Relaxed crystal structures

CaBi4O9 (P2/c), relaxed in r2SCAN+rVV10:
{"group": "P2/c", "cell": {"a": 8.178, "b": 5.665, "c": 11.36, "beta": 129.82}, "sites": [["Ca", "2e", 0, 0.2421, 0.25], ["Bi", "4g", 0.1991, 0.2945, 0.0479], ["Bi", "4g", 0.3927, 0.2497, 0.8546], ["O", "2f", 0.5, 0.4175, 0.25], ["O", "4g", 0.1062, 0.4274, 0.6387], ["O", "4g", 0.1719, 0.0663, 0.1699], ["O", "4g", 0.2732, 0.0432, 0.9528], ["O", "4g", 0.2909, 0.4853, 0.4456]]}

Ca4Bi2O (I4/mmm), relaxed in r2SCAN+rVV10:
{"group": "I4/mmm", "cell": {"a": 4.715, "c": 16.432}, "sites": [["Ca", "4c", 0, 0.5, 0], ["Ca", "4e", 0, 0, 0.1632], ["Bi", "4e", 0, 0, 0.3594], ["O", "2a", 0, 0, 0]]}

CaBiO3 (P21/c), relaxed in r2SCAN+rVV10:
{"group": "P2_1/c", "cell": {"a": 5.722, "b": 6.003, "c": 10.035, "beta": 124.4}, "sites": [["Ca", "4e", 0.228, 0.0578, 0.7449], ["Bi", "2a", 0, 0, 0], ["Bi", "2d", 0.5, 0, 0.5], ["O", "4e", 0.1384, 0.1805, 0.4387], ["O", "4e", 0.2466, 0.7082, 0.4213], ["O", "4e", 0.3981, 0.0695, 0.2647]]}

Ca2LaBiO6 (Pc), no spin, relaxed in r2SCAN+rVV10:
{"group": "Pc", "cell": {"a": 5.807, "b": 6.002, "c": 10.177, "beta": 124.59}, "sites": [["Ca", "2a", 0.248, 0.788, 0.7449], ["Ca", "2a", 0.7695, 0.7073, 0.2527], ["La", "2a", 0.0157, 0.7689, 0.0076], ["Bi", "2a", 0.5314, 0.7276, 0.5208], ["O", "2a", 0.1688, 0.8761, 0.4789], ["O", "2a", 0.8905, 0.5333, 0.5978], ["O", "2a", 0.33, 0.4111, 0.4628], ["O", "2a", 0.8085, 0.0014, 0.6173], ["O", "2a", 0.4289, 0.8252, 0.2939], ["O", "2a", 0.6307, 0.6612, 0.7546]]}

Bi4O7 (P-1), relaxed in r2SCAN+rVV10:
{"group": "P-1", "cell": {"a": 6.724, "b": 6.949, "c": 7.793, "alpha": 72.58, "beta": 88.84, "gamma": 76.84}, "sites": [["Bi", "1a", 0, 0, 0], ["Bi", "1b", 0, 0, 0.5], ["Bi", "2i", 0.2631, 0.4838, 0.3826], ["Bi", "2i", 0.2718, 0.5143, 0.8776], ["Bi", "2i", 0.4791, 0.0081, 0.7575], ["O", "2i", 0.111, 0.9097, 0.7737], ["O", "2i", 0.0954, 0.6793, 0.5348], ["O", "2i", 0.1058, 0.6815, 0.1311], ["O", "2i", 0.2892, 0.0419, 0.4395], ["O", "2i", 0.2845, 0.0712, 0.0234], ["O", "2i", 0.4748, 0.376, 0.6901], ["O", "2i", 0.4744, 0.3392, 0.133]]}

Bi16O25 (I-42m), relaxed in r2SCAN+rVV10:
{"group": "I-42m", "cell": {"a": 10.953, "c": 11.078}, "sites": [["Bi", "8i", 0.1229, 0.1229, 0.3782], ["Bi", "8i", 0.1319, 0.1319, 0.8875], ["Bi", "16j", 0.1278, 0.3712, 0.6333], ["O", "2a", 0, 0, 0], ["O", "8f", 0.2963, 0, 0], ["O", "8g", 0.2999, 0, 0.5], ["O", "8i", 0.2434, 0.2434, 0.2947], ["O", "8i", 0.2452, 0.2452, 0.5496], ["O", "16j", 0.0028, 0.1998, 0.7534]]}

Bi2O3 (P21/c), relaxed in r2SCAN+rVV10:
{"group": "P2_1/c", "cell": {"a": 5.861, "b": 8.074, "c": 7.453, "beta": 112.78}, "sites": [["Bi", "4e", 0.0226, 0.1862, 0.364], ["Bi", "4e", 0.4597, 0.5449, 0.7236], ["O", "4e", 0.2305, 0.5309, 0.9892], ["O", "4e", 0.2651, 0.5486, 0.3743], ["O", "4e", 0.2767, 0.1998, 0.208]]}

Ca2BiO4 (Pbam), relaxed in r2SCAN+rVV10:
{"group": "Pbam", "cell": {"a": 5.828, "b": 9.872, "c": 3.441}, "sites": [["Ca", "4g", 0.0694, 0.3185, 0], ["Bi", "2b", 0, 0, 0.5], ["O", "4g", 0.2414, 0.0446, 0], ["O", "4h", 0.1464, 0.794, 0.5]]}

CaBi2O6 (P-31m), relaxed in r2SCAN+rVV10:
{"group": "P-31m", "cell": {"a": 5.524, "c": 4.941}, "sites": [["Ca", "1a", 0, 0, 0], ["Bi", "2d", "1/3", "2/3", 0.5], ["O", "6k", 0.3598, 0, 0.269]]}

CaO2 (I4/mmm), relaxed in r2SCAN+rVV10:
{"group": "I4/mmm", "cell": {"a": 3.261, "c": 6.644}, "sites": [["Ca", "2a", 0, 0, 0], ["O", "4e", 0, 0, 0.3876]]}

Ca4Bi2O9 (P-3c1), relaxed in r2SCAN+rVV10:
{"group": "P-3c1", "cell": {"a": 5.739, "c": 15.037}, "sites": [["Ca", "4d", "1/3", "2/3", 0.0228], ["Ca", "4d", "1/3", "2/3", 0.3072], ["Bi", "4c", 0, 0, 0.1447], ["O", "6f", 0.269, 0, 0.25], ["O", "12g", 0.0389, 0.344, 0.9127]]}
